Relaxed structures: Fm-3m Co(110) on I4/mcm W5Si3(110)

4 cells of Co(110) on 1 of W5Si3(110), with [1-10] along [001]; the film is strained by −0.6% and −3.1% in the plane and +2.0% along its normal. The learned potential PET-MAD placed the film on the substrate, for up to three pairs of terminations. DFT then relaxed up to 6 Å on each side of the interface, with the rest of the substrate held and the rest of the film rigid, and the same atoms of each slab alone.

The interface (Co40Si12W20), relaxed in r2SCAN+rVV10:
72
Lattice="4.9253 0 0 2.4627 6.785 0 0 0 40.32" pbc="T T F"
Si 1.227 0.006 7.45
Si 3.688 0.001 7.455
Si 2.46 3.393 8.55
W 4.926 2.028 8.561
W 4.921 4.762 8.563
W 2.463 1.05 9.508
W 2.463 5.735 9.508
Si 4.926 1.096 10.893
W 3.695 3.393 10.938
W 6.156 3.393 10.939
Si 4.929 5.688 10.893
W 2.463 0.999 12.26
W 2.466 5.784 12.26
Si 2.463 3.393 13.177
W 4.925 2.029 13.29
W 4.925 4.756 13.29
Si 1.231 0 14.293
Si 3.694 0 14.293
W 2.466 2.021 15.306
W 2.461 4.764 15.306
Si 4.926 3.392 15.393
W 4.926 1.014 16.331
W 4.926 5.77 16.331
Si 2.463 1.092 17.678
W 1.232 3.391 17.658
W 3.695 3.392 17.659
Si 2.464 5.692 17.678
W 4.926 0.939 19.141
W 4.927 5.844 19.141
Si 4.927 3.39 19.915
W 2.465 1.962 20.014
W 2.462 4.822 20.013
Co 3.697 6.783 21.35
Co 3.697 0 21.351
Co 1.232 3.395 21.775
Co 3.697 3.396 21.775
Co 2.464 1.612 22.763
Co 4.928 1.602 22.788
Co 2.467 5.176 22.765
Co 4.928 5.186 22.791
Co 1.234 0.002 24.095
Co 3.697 0.002 24.094
Co 1.232 3.393 24.105
Co 3.697 3.393 24.105
Co 2.467 1.696 25.317
Co 4.929 1.696 25.319
Co 2.466 5.092 25.316
Co 4.929 5.092 25.319
Co 1.234 0.001 26.581
Co 3.697 0.001 26.581
Co 1.232 3.394 26.591
Co 3.696 3.394 26.59
Co 2.465 1.698 27.838
Co 4.928 1.698 27.838
Co 2.465 5.09 27.838
Co 4.928 5.09 27.838
Co 1.233 0.001 29.102
Co 3.696 0.001 29.102
Co 1.234 3.394 29.102
Co 3.696 3.394 29.102
Co 2.465 1.698 30.365
Co 4.928 1.698 30.365
Co 2.465 5.09 30.365
Co 4.928 5.09 30.365
Co 1.233 0.001 31.628
Co 3.696 0.001 31.628
Co 1.234 3.394 31.628
Co 3.696 3.394 31.628
Co 2.465 1.698 32.892
Co 4.928 1.698 32.892
Co 2.465 5.09 32.892
Co 4.928 5.09 32.892

The strained slab of Fm-3m Co(110) alone (Co40), relaxed in r2SCAN+rVV10:
40
Lattice="4.9253 0 0 2.4627 6.785 0 0 0 25.6" pbc="T T F"
Co 1.232 0.002 7.254
Co 3.695 0.002 7.254
Co 1.232 3.394 7.254
Co 3.695 3.394 7.254
Co 2.471 1.698 8.359
Co 4.934 1.698 8.359
Co 2.472 5.09 8.359
Co 4.934 5.09 8.359
Co 1.239 0.002 9.646
Co 3.702 0.002 9.646
Co 1.239 3.394 9.646
Co 3.702 3.394 9.646
Co 2.47 1.698 10.9
Co 4.932 1.698 10.9
Co 2.47 5.09 10.9
Co 4.932 5.09 10.9
Co 1.238 0.002 12.172
Co 3.7 0.002 12.172
Co 1.238 3.394 12.172
Co 3.7 3.394 12.172
Co 2.467 1.698 13.432
Co 4.929 1.698 13.432
Co 2.467 5.09 13.432
Co 4.929 5.09 13.432
Co 1.236 0.002 14.695
Co 3.698 0.002 14.695
Co 1.236 3.394 14.695
Co 3.698 3.394 14.695
Co 2.467 1.698 15.959
Co 4.929 1.698 15.959
Co 2.467 5.09 15.959
Co 4.929 5.09 15.959
Co 1.236 0.002 17.222
Co 3.698 0.002 17.222
Co 1.236 3.394 17.222
Co 3.698 3.394 17.222
Co 2.467 1.698 18.485
Co 4.929 1.698 18.485
Co 2.467 5.09 18.485
Co 4.929 5.09 18.485

The interface (Co40Si12W20), relaxed in r2SCAN+rVV10:
72
Lattice="4.9253 0 0 2.4627 6.785 0 0 0 38.4" pbc="T T F"
Si 2.461 3.393 6.635
W 4.928 2.128 6.878
W 4.926 4.659 6.877
W 2.466 1.084 7.716
W 2.466 5.706 7.713
Si 4.925 1.072 9.096
W 1.244 3.391 9.081
W 3.686 3.394 9.079
Si 4.929 5.714 9.093
W 2.465 1.014 10.415
W 2.465 5.771 10.415
Si 2.462 3.392 11.36
W 4.926 2.033 11.454
W 4.926 4.754 11.453
Si 1.231 0 12.459
Si 3.694 0 12.459
W 2.463 2.029 13.463
W 2.463 4.756 13.463
Si 4.925 3.393 13.575
W 4.927 1.018 14.485
W 4.923 5.767 14.485
Si 2.465 1.095 15.841
W 3.697 3.393 15.844
W 6.153 3.392 15.844
Si 2.46 5.69 15.841
W 4.926 1.007 17.244
W 4.924 5.778 17.244
W 2.467 2.054 18.179
Si 4.925 3.393 18.229
W 2.457 4.731 18.178
Si 1.23 -0.001 19.341
Si 6.156 6.784 19.34
Co 4.925 1.932 20.069
Co 4.923 4.852 20.071
Co 2.462 1.75 20.582
Co 2.46 5.031 20.581
Co 3.717 3.391 21.685
Co 6.13 3.39 21.685
Co 3.692 6.783 21.69
Co 6.154 6.783 21.689
Co 4.923 1.681 22.9
Co 4.923 5.1 22.9
Co 2.46 1.702 23
Co 2.461 5.078 23.001
Co 3.702 3.39 24.192
Co 6.146 3.391 24.192
Co 3.692 6.783 24.195
Co 6.155 6.783 24.196
Co 4.922 1.692 25.447
Co 4.922 5.089 25.448
Co 2.459 1.699 25.459
Co 2.46 5.082 25.459
Co 3.691 3.39 26.712
Co 6.154 3.39 26.712
Co 3.691 6.783 26.712
Co 6.154 6.783 26.712
Co 2.46 1.694 27.975
Co 4.922 1.694 27.975
Co 2.46 5.087 27.975
Co 4.922 5.087 27.975
Co 3.691 3.39 29.238
Co 6.154 3.39 29.238
Co 3.691 6.783 29.238
Co 6.154 6.783 29.238
Co 2.46 1.694 30.502
Co 4.922 1.694 30.502
Co 2.46 5.087 30.502
Co 4.922 5.087 30.502
Co 3.691 3.39 31.765
Co 6.154 3.39 31.765
Co 3.691 6.783 31.765
Co 6.154 6.783 31.765

The interface (Co40Si12W20), relaxed in r2SCAN+rVV10:
72
Lattice="4.9253 0 0 2.4627 6.785 0 0 0 40.32" pbc="T T F"
Si 1.232 0.001 7.224
Si 2.467 3.392 8.171
W 4.955 2.014 8.279
W 4.89 4.77 8.28
W 2.559 1.022 9.162
W 2.37 5.763 9.164
Si 4.945 1.097 10.574
W 1.239 3.382 10.585
W 3.691 3.404 10.589
Si 4.91 5.69 10.573
W 2.462 1.002 11.915
W 2.466 5.783 11.915
Si 2.463 3.393 12.836
W 4.925 2.029 12.948
W 4.925 4.756 12.948
Si 1.231 0 13.952
Si 3.694 0 13.952
W 2.463 2.029 14.956
W 2.463 4.756 14.956
Si 4.925 3.397 15.06
W 4.922 1.036 15.997
W 4.919 5.772 15.982
Si 2.466 1.101 17.321
W 3.704 3.395 17.344
W 6.149 3.4 17.347
Si 2.437 5.7 17.296
W 4.876 5.8 18.713
W 4.961 0.961 18.776
W 2.495 2.073 19.617
W 2.518 4.823 19.599
Si 4.97 3.385 19.781
Si 6.006 6.695 20.776
Co 4.4 1.89 21.54
Co 4.37 4.843 21.561
Co 1.843 1.535 21.855
Co 1.884 4.784 21.896
Co 3.026 6.607 22.928
Co 3.108 3.21 23.04
Co 5.515 6.618 23.028
Co 5.555 3.234 23.087
Co 4.312 1.512 24.25
Co 4.296 4.94 24.245
Co 1.834 1.523 24.314
Co 1.84 4.929 24.338
Co 3.076 3.221 25.524
Co 5.527 3.231 25.54
Co 3.076 6.624 25.515
Co 5.534 6.623 25.525
Co 1.838 1.533 26.79
Co 4.302 1.526 26.782
Co 1.84 4.926 26.791
Co 4.299 4.929 26.778
Co 3.071 3.229 28.048
Co 5.534 3.229 28.048
Co 3.071 6.621 28.048
Co 5.534 6.621 28.048
Co 1.84 1.533 29.311
Co 4.302 1.533 29.311
Co 1.84 4.925 29.311
Co 4.302 4.925 29.311
Co 3.071 3.229 30.575
Co 5.534 3.229 30.575
Co 3.071 6.621 30.575
Co 5.534 6.621 30.575
Co 1.84 1.533 31.838
Co 4.302 1.533 31.838
Co 1.84 4.925 31.838
Co 4.302 4.925 31.838
Co 3.071 3.229 33.102
Co 5.534 3.229 33.102
Co 3.071 6.621 33.102
Co 5.534 6.621 33.102
